Relaxed point defects in K2CsVSe4 (Pnma)

Each is one defect in a periodic cell, named by the atoms that it adds and removes. Nearby atoms may have rearranged, and its site needn't be the most stable one. Unless it was free, the lattice is the bulk crystal's, which may come from another functional.

V in place of one Se atom (Cs8K16Se31V9, charge +2, atomic moments summing to 0.9 μB), loosely relaxed in r2SCAN+rVV10:
64
Lattice="-9.8581 0 -9.7986 -9.8581 0 9.7986 0 10.6515 -9.7986" pbc="T T T"
Cs -11.356 7.981 -15.626
Se -8.114 9.924 -15.275
K -4.563 10.118 -12.59
K -14.4 10.053 -12.45
Se -11.915 7.996 -12.191
Se -7.095 7.975 -12.24
K -9.476 5.811 -11.832
K -9.428 10.172 -11.802
Se -9.384 2.648 -10.543
Se -6.384 4.617 -9.941
V -11.983 7.95 -9.922
V -7.417 2.661 -9.203
Se -13.081 6.081 -9.227
Se -13.027 9.815 -9.163
Se -3.227 9.909 -9.235
Se -9.838 7.93 -9.147
Cs -16.248 7.898 -8.774
Cs -6.384 8.088 -8.777
K -10.427 0.426 -7.759
K -10.42 4.908 -7.765
Se -12.93 2.672 -7.063
K -15.314 4.905 -6.867
K -5.081 5.056 -6.687
Cs -11.359 7.998 -5.826
Se -8.118 6.055 -5.491
Se -18.107 6.152 -5.436
Se -14.83 7.874 -5.409
Se -4.97 8.101 -5.408
Se -8.245 9.825 -5.424
V -2.914 2.663 -4.995
V -12.89 2.658 -4.797
V -17 7.992 -4.71
V -7.139 7.978 -4.711
Se -5.083 2.669 -4.294
Se -11.784 0.814 -4.153
Se -1.923 4.571 -4.249
Se -11.782 4.493 -4.133
Cs -8.511 2.662 -4.011
Se -15.131 2.656 -3.819
K -4.55 5.865 -2.782
K -14.405 5.914 -2.646
Se -11.93 7.982 -2.397
Se -7.092 7.981 -2.442
K -9.439 5.802 -1.997
K -9.471 10.151 -2.048
V -16.648 2.656 -1.773
Cs -3.354 2.661 -0.947
Cs -13.085 2.661 -0.821
Se -9.781 2.663 -0.706
Se -6.585 0.786 -0.613
Se -6.579 4.536 -0.623
Se -16.222 0.713 -0.131
V -11.993 8.035 -0.128
V -7.63 2.665 0.066
Se -13.034 6.174 0.644
Se -9.847 8.061 0.647
K -10.227 0.471 1.931
K -10.232 4.866 1.934
Se -7.71 2.67 2.329
Se -12.687 2.674 2.541
K -5.455 0.43 2.946
K -14.928 0.274 3.118
Cs -8.94 2.654 5.37
Se -11.79 0.743 5.531

V in place of one K atom (Cs8K15Se32V9, charge +4), loosely relaxed in r2SCAN+rVV10:
64
Lattice="-9.8581 0 -9.7986 -9.8581 0 9.7986 0 10.6515 -9.7986" pbc="T T T"
Cs -11.216 7.98 -15.546
Se -8.118 9.813 -15.268
K -14.385 10.166 -12.754
K -4.57 10.087 -12.624
Se -7.03 7.958 -12.255
K -9.351 10.158 -12.146
K -9.351 5.684 -11.994
Se -11.734 8.07 -11.763
Se -9.925 2.578 -10.453
Se -6.785 4.568 -10.291
V -7.782 2.633 -9.633
V -11.861 8.633 -9.585
Se -12.999 10.612 -9.265
Se -3.361 9.872 -9.22
Cs -6.483 7.927 -8.787
Cs -16.374 8.067 -8.723
Se -9.874 9.395 -8.59
Se -12.831 6.931 -8.547
K -10.391 0.48 -7.763
K -10.212 4.77 -7.706
Se -7.84 2.576 -7.369
Se -12.712 2.758 -7.415
K -5.431 4.799 -7.087
K -15.089 4.943 -6.813
Cs -11.046 7.779 -5.613
Se -17.888 6.056 -5.464
Se -4.805 7.85 -5.544
Se -14.718 8.062 -5.483
Se -8.017 5.984 -5.407
V -12.65 2.645 -5.15
Se -7.94 9.741 -5.109
Se -1.43 4.306 -4.656
V -16.878 7.97 -4.734
V -6.887 7.791 -4.614
Se -11.623 0.74 -4.478
Se -4.56 2.467 -4.533
Se -14.827 2.647 -4.459
Se -11.575 4.441 -4.276
Cs -8.37 2.653 -3.953
Cs -18.125 2.513 -3.842
K -4.134 5.748 -3.093
K -14.347 5.927 -2.902
Se -11.929 8.138 -2.386
Se -6.719 7.638 -2.349
K -9.506 5.874 -2.012
K -9.212 9.998 -1.936
Cs -13.578 2.948 -1.283
Cs -3.64 2.609 -0.896
Se -6.793 0.719 -0.564
Se -16.452 0.83 -0.57
Se -10.296 2.13 -0.537
V -12.065 8.055 -0.121
Se -7.215 4.291 0.145
V -8.148 2.259 0.314
Se -13.079 6.126 0.516
Se -9.929 8.08 0.689
V -10.922 0.921 1.664
K -10.091 5.009 1.925
Se -12.569 2.888 1.985
Se -8.714 1.736 2.491
K -15.31 0.441 2.812
K -5.304 0.375 2.952
Se -11.297 0.549 4.11
V -12.406 2.585 4.253

V in place of one K atom (Cs8K15Se32V9, charge +3, atomic moments summing to 1.1 μB), loosely relaxed in r2SCAN+rVV10:
64
Lattice="-9.8581 0 -9.7986 -9.8581 0 9.7986 0 10.6515 -9.7986" pbc="T T T"
Cs -11.206 7.97 -15.533
Se -8.114 9.817 -15.254
K -14.367 10.148 -12.732
K -4.556 10.101 -12.627
Se -7.02 7.953 -12.248
K -9.358 10.151 -12.094
K -9.37 5.694 -11.994
Se -11.756 8.06 -11.805
Se -9.942 2.582 -10.454
Se -6.792 4.577 -10.285
V -7.797 2.641 -9.637
V -11.878 8.607 -9.611
Se -13.041 10.561 -9.288
Se -3.351 9.883 -9.226
Cs -6.509 7.954 -8.765
Cs -16.335 8.071 -8.72
Se -9.884 9.34 -8.661
Se -12.805 6.846 -8.599
K -10.391 0.474 -7.763
K -10.222 4.781 -7.693
Se -7.849 2.573 -7.372
Se -12.713 2.746 -7.414
K -5.425 4.797 -7.072
K -15.091 4.943 -6.826
Cs -11.049 7.816 -5.646
Se -17.886 6.062 -5.461
Se -4.793 7.842 -5.539
Se -14.711 8.059 -5.47
Se -8.022 5.976 -5.4
V -12.655 2.643 -5.148
Se -7.925 9.706 -5.102
V -16.87 7.971 -4.726
Se -1.454 4.312 -4.633
V -6.874 7.773 -4.598
Se -11.618 0.744 -4.476
Se -4.59 2.466 -4.513
Se -14.832 2.643 -4.452
Se -11.578 4.446 -4.29
Cs -8.355 2.644 -3.935
K -4.123 5.739 -3.088
K -14.336 5.924 -2.894
Se -11.915 8.135 -2.395
Se -6.705 7.612 -2.332
K -9.504 5.857 -2.006
K -9.199 9.979 -1.949
Cs -13.577 2.932 -1.27
Cs -3.663 2.649 -0.891
Se -6.773 0.749 -0.578
Se -16.474 0.841 -0.583
Se -10.277 2.186 -0.565
V -12.056 8.063 -0.127
Se -7.194 4.325 0.11
V -8.14 2.292 0.301
Se -13.089 6.149 0.508
Se -9.92 8.072 0.696
V -10.929 0.949 1.649
K -10.096 4.981 1.933
Se -12.606 2.88 2.005
Se -8.663 1.759 2.476
K -15.293 0.45 2.82
K -5.34 0.391 2.939
Se -11.251 0.605 4.203
V -12.425 2.578 4.268
Cs -8.305 2.504 5.926

One Cs vacancy (Cs15K32Se64V16, charge -1), relaxed in r2SCAN+rVV10:
127
Lattice="-9.8581 10.6515 9.7986 -9.8581 10.6515 -9.7986 -9.8581 -10.6515 9.7986" pbc="T T T"
Cs -11.319 7.973 -5.861
Se -8.125 6.067 -5.424
V -12.714 13.312 -5.098
Se -11.663 11.432 -4.408
Se -14.862 13.311 -4.281
K -14.365 10.183 -2.862
K -14.304 5.85 -2.817
Se -16.842 7.983 -2.439
Se -11.853 8.082 -2.442
K -9.423 5.858 -2.02
Cs -3.466 2.664 -0.98
Cs -13.261 13.315 -1.008
Cs -13.354 2.663 -0.926
Se -9.871 2.664 -0.622
Se -16.49 0.787 -0.472
Se -6.657 0.792 -0.532
Se -16.488 4.54 -0.474
Se -6.655 4.535 -0.533
Se -16.501 11.446 -0.524
Se -16.499 15.183 -0.525
V -11.97 8.043 -0.181
V -17.565 2.665 0.249
V -7.729 2.664 0.179
V -17.575 13.315 0.185
Se -13.042 6.151 0.503
Se -19.707 7.965 0.63
Se -9.837 8.038 0.626
Se -13.067 9.891 0.554
Se -19.707 18.663 0.629
Cs -16.218 7.982 0.977
K -10.32 0.473 2.036
K -10.32 4.854 2.035
K -20.152 11.13 2.039
K -20.153 15.5 2.039
K -20.182 0.538 2.102
K -20.183 4.79 2.104
Se -7.829 2.664 2.445
Se -2.964 2.665 2.43
Se -17.667 2.665 2.505
Se -12.746 2.664 2.473
Se -17.674 13.316 2.451
Se -12.724 13.316 2.466
K -15.235 0.496 2.901
K -5.396 0.469 2.878
K -15.233 4.832 2.901
K -5.396 4.856 2.88
K -15.225 11.147 2.859
K -15.226 15.484 2.86
Cs -11.317 -2.675 3.927
Cs -21.176 8 3.939
Cs -11.316 8.001 3.927
Se -17.99 -0.87 4.243
Se -17.988 6.2 4.241
Se -14.766 -2.691 4.275
Se -4.939 -2.671 4.288
Se -14.765 8.021 4.275
Se -8.151 -4.541 4.389
Se -8.16 -0.8 4.382
Se -8.16 6.127 4.381
Se -17.982 9.914 4.376
V -12.681 2.663 4.749
V -22.497 13.314 4.744
V -12.639 13.315 4.733
V -16.923 -2.689 5.045
V -16.922 8.018 5.045
V -7.081 -2.669 5.092
Se -21.518 4.536 5.397
Se -11.598 0.786 5.455
Se -14.82 2.663 5.528
Se -11.598 4.54 5.457
Se -21.425 11.44 5.451
Se -11.574 11.444 5.454
Se -14.791 13.315 5.517
Se -21.425 15.187 5.453
Se -24.634 13.314 5.553
Cs -8.449 2.663 5.867
Cs -18.262 13.316 5.889
K -14.374 -4.835 6.933
K -14.358 -0.479 6.939
K -24.224 5.791 6.934
K -14.358 5.805 6.939
K -14.372 10.161 6.934
K -24.161 10.126 6.983
Se -16.873 -2.614 7.318
Se -16.872 7.942 7.318
Se -11.906 -2.684 7.363
Se -21.711 7.891 7.357
Se -26.7 7.994 7.36
Se -11.905 8.007 7.362
K -19.081 -0.162 7.475
K -19.079 5.487 7.473
K -9.403 -4.865 7.802
K -9.425 -0.492 7.777
K -9.424 5.817 7.775
K -19.283 10.12 7.78
Cs -13.324 2.665 8.833
Se -9.854 -7.987 9.229
Se -19.627 2.662 9.188
Se -9.862 2.663 9.187
Se -16.417 0.782 9.401
Se -16.417 4.546 9.4
V -11.993 -2.679 9.632
V -21.828 7.934 9.618
V -11.993 8.005 9.632
V -17.512 2.664 10.042
Se -13.077 -4.545 10.34
Se -13.049 -0.799 10.342
Se -13.051 6.126 10.344
Se -22.9 9.828 10.299
Se -13.075 9.872 10.338
Se -22.926 6.088 10.356
Se -19.696 7.942 10.425
Cs -16.239 -2.661 10.754
Cs -26.077 7.997 10.776
Cs -16.24 7.987 10.754
K -20.125 0.499 11.802
K -20.125 4.83 11.802
Se -17.668 2.665 12.316
Se -12.729 2.663 12.274
K -15.225 0.491 12.694
K -15.224 4.836 12.694
Se -14.797 -2.656 14.087
Se -18.008 -0.783 14.189
V -16.939 -2.657 14.891
Se -21.432 4.534 15.254
Cs -18.25 2.664 15.722
K -19.263 -0.46 17.601
